Relaxed structures: P-4m2 AlGaAs2(100) [zincblende (110)] on P42/mnm SnO2(100)

2 cells of AlGaAs2(100) on 3 of SnO2(100), with [001] along [01-1]; the film is strained by +2.7% and −1.9% in the plane and −0.2% along its normal. The learned potential PET-MAD placed the film on the substrate, for up to three pairs of terminations. DFT then relaxed up to 6 Å on each side of the interface, with the rest of the substrate held and the rest of the film rigid, and the same atoms of each slab alone.

The strained slab of P-4m2 AlGaAs2(100) [zincblende (110)] alone (12 Al, 24 As and 12 Ga atoms), relaxed in r2SCAN+rVV10:
48
Lattice="3.2048 4.7519 0 -6.4097 4.7519 0 0 0 35.84" pbc="T T F"
As 1.882 5.219 6.723
As -1.323 7.595 6.723
Al -2.228 2.617 7.393
Al -5.433 4.993 7.393
As -1.206 4.17 8.947
Ga 1.234 4.162 8.862
As -4.411 6.546 8.947
Ga -1.971 6.537 8.862
As 1.994 5.329 10.921
As -1.211 7.705 10.921
Al -1.974 2.943 10.953
Al -5.179 5.319 10.953
Ga 1.228 4.142 12.934
As -1.205 4.159 12.934
As -4.41 6.535 12.934
Ga -1.977 6.518 12.934
Al -1.964 2.946 14.928
Al -5.169 5.322 14.928
As 2.018 5.342 14.928
As -1.187 7.718 14.928
Ga 1.228 4.142 16.922
As -1.205 4.159 16.922
As -4.41 6.535 16.922
Ga -1.977 6.518 16.922
Al -1.964 2.946 18.915
Al -5.169 5.322 18.915
As 2.018 5.342 18.916
As -1.187 7.718 18.916
Ga 1.228 4.142 20.909
As -1.205 4.159 20.909
As -4.41 6.535 20.909
Ga -1.977 6.518 20.909
Al -1.964 2.946 22.903
Al -5.169 5.322 22.903
As 2.018 5.342 22.903
As -1.187 7.718 22.903
As -1.215 4.127 24.916
Ga 1.227 4.122 24.876
As -4.42 6.503 24.916
Ga -1.978 6.498 24.876
As 2.016 5.355 26.87
As -1.189 7.731 26.87
Al -1.963 2.96 26.983
Al -5.168 5.336 26.983
Ga 0.992 3.793 28.412
Ga -2.212 6.169 28.412
As -1.301 4.03 29.104
As -4.505 6.405 29.104

The interface (12 Al, 24 As, 12 Ga, 48 O and 24 Sn atoms), relaxed in r2SCAN+rVV10:
120
Lattice="3.2048 4.7519 0 -6.4097 4.7519 0 0 0 56" pbc="T T F"
O -0.001 1.725 6.744
O -3.206 6.477 6.744
O -0.001 6.477 6.744
Sn -1.603 2.321 7.778
Sn -4.808 7.073 7.778
Sn -1.603 7.073 7.778
O -3.205 3.425 8.637
O 0 3.425 8.637
O -3.205 8.177 8.637
O -4.809 5.725 9.295
O -1.604 5.725 9.295
O 1.601 5.725 9.295
Sn -0.001 0.005 10.18
Sn -3.206 4.757 10.18
Sn -0.001 4.757 10.18
O -4.809 3.822 11.087
O -1.604 3.822 11.087
O 1.601 3.822 11.087
O 0 1.451 11.639
O -3.205 6.203 11.639
O 0 6.203 11.639
Sn -1.602 2.376 12.552
Sn 1.602 2.376 12.552
Sn -1.602 7.128 12.552
O -3.205 3.299 13.475
O 0 3.3 13.475
O -3.205 8.052 13.475
O -4.807 5.676 14.004
O -1.602 5.676 14.004
O 1.602 5.676 14.004
Sn 0 0 14.928
Sn -3.205 4.752 14.928
Sn 0 4.752 14.928
O -4.807 3.828 15.851
O -1.602 3.828 15.851
O 1.602 3.828 15.851
O 0 1.452 16.38
O -3.205 6.204 16.38
O 0 6.204 16.38
Sn -1.602 2.376 17.304
Sn 1.602 2.376 17.304
Sn -1.602 7.128 17.304
O -3.205 3.299 18.227
O 0 3.3 18.227
O -3.205 8.052 18.227
O -4.807 5.676 18.756
O -1.602 5.676 18.756
O 1.602 5.676 18.756
Sn 0 0 19.68
Sn -3.205 4.752 19.68
Sn 0 4.752 19.68
O -4.805 3.828 20.618
O -1.605 3.858 20.648
O 1.604 3.854 20.606
O -0.019 1.475 21.107
O 0.025 6.193 21.15
O -3.209 6.252 21.066
Sn 1.592 2.395 22.006
Sn -1.603 7.064 22.033
Sn -1.591 2.392 22.099
O -3.26 3.225 23.032
O -3.193 7.982 23.019
O 0.041 3.274 23.053
O -4.747 5.577 23.283
O -1.674 5.647 23.545
O 1.66 5.742 23.585
Sn -6.346 4.803 24.256
Sn -3.21 4.72 24.407
Sn -0.031 4.676 24.684
O -2.015 3.615 25.581
O 2.062 3.934 25.63
O -4.812 4.915 25.651
Ga -2.38 2.463 27.03
As -1.553 6.803 27.005
As 2.028 4.875 27.246
Ga -5.2 4.368 27.462
As -1.349 3.424 29.081
Al 1.077 3.409 29.05
Al -1.986 5.806 29.151
As -4.416 5.861 29.182
Ga -2.058 2.235 31.107
Ga -5.285 4.629 31.118
As 1.886 4.621 31.066
As -1.276 7.033 31.138
As -1.284 3.448 33.1
Al 1.143 3.428 33.1
As -4.489 5.824 33.1
Al -2.061 5.804 33.1
Ga -2.075 2.248 35.094
Ga -5.279 4.624 35.094
As 1.902 4.641 35.093
As -1.303 7.017 35.093
As -1.284 3.448 37.087
Al 1.143 3.428 37.087
As -4.489 5.824 37.087
Al -2.061 5.804 37.087
Ga -2.075 2.248 39.081
Ga -5.279 4.624 39.081
As 1.902 4.641 39.081
As -1.303 7.017 39.081
As -1.284 3.448 41.075
Al 1.143 3.428 41.075
As -4.489 5.824 41.075
Al -2.061 5.804 41.075
Ga -2.075 2.248 43.068
Ga -5.279 4.624 43.068
As 1.902 4.641 43.068
As -1.303 7.017 43.068
Al 1.132 3.423 45.049
Al -2.073 5.799 45.049
As -1.303 3.438 45.072
As -4.508 5.814 45.072
As 1.903 4.651 47.044
As -1.302 7.027 47.044
Ga -2.068 2.268 47.133
Ga -5.272 4.644 47.133
Al 0.878 3.109 48.61
Al -2.327 5.485 48.61
As -1.422 3.332 49.268
As -4.627 5.708 49.268

The strained slab of P-4m2 AlGaAs2(100) [zincblende (110)] alone (12 Al, 24 As and 12 Ga atoms), relaxed in r2SCAN+rVV10:
48
Lattice="3.2048 4.7519 0 -6.4097 4.7519 0 0 0 35.84" pbc="T T F"
As 1.821 4.512 6.733
As -1.384 6.888 6.733
Ga -2.296 1.899 7.431
Ga -5.501 4.276 7.43
Al 1.155 3.441 8.857
Al -2.049 5.817 8.857
As -1.278 3.461 8.968
As -4.483 5.837 8.968
As 1.904 4.613 10.918
As -1.301 6.989 10.918
Ga -2.065 2.227 10.964
Ga -5.27 4.603 10.964
As -1.278 3.445 12.936
Al 1.15 3.425 12.935
As -4.483 5.821 12.936
Al -2.055 5.801 12.935
Ga -2.068 2.245 14.929
Ga -5.273 4.62 14.929
As 1.908 4.637 14.929
As -1.297 7.013 14.929
As -1.278 3.445 16.923
Al 1.15 3.425 16.923
As -4.483 5.821 16.923
Al -2.055 5.801 16.923
Ga -2.068 2.245 18.917
Ga -5.273 4.62 18.917
As 1.908 4.637 18.916
As -1.297 7.013 18.916
As -1.278 3.445 20.91
Al 1.15 3.425 20.91
As -4.483 5.821 20.91
Al -2.055 5.801 20.91
Ga -2.068 2.245 22.904
Ga -5.273 4.62 22.904
As 1.908 4.637 22.904
As -1.297 7.013 22.904
As -1.297 3.434 24.908
Al 1.138 3.42 24.884
As -4.502 5.81 24.908
Al -2.067 5.796 24.884
As 1.909 4.648 26.88
As -1.296 7.024 26.88
Ga -2.061 2.264 26.968
Ga -5.266 4.641 26.968
Al 0.884 3.105 28.445
Al -2.321 5.481 28.445
As -1.416 3.329 29.104
As -4.621 5.705 29.104
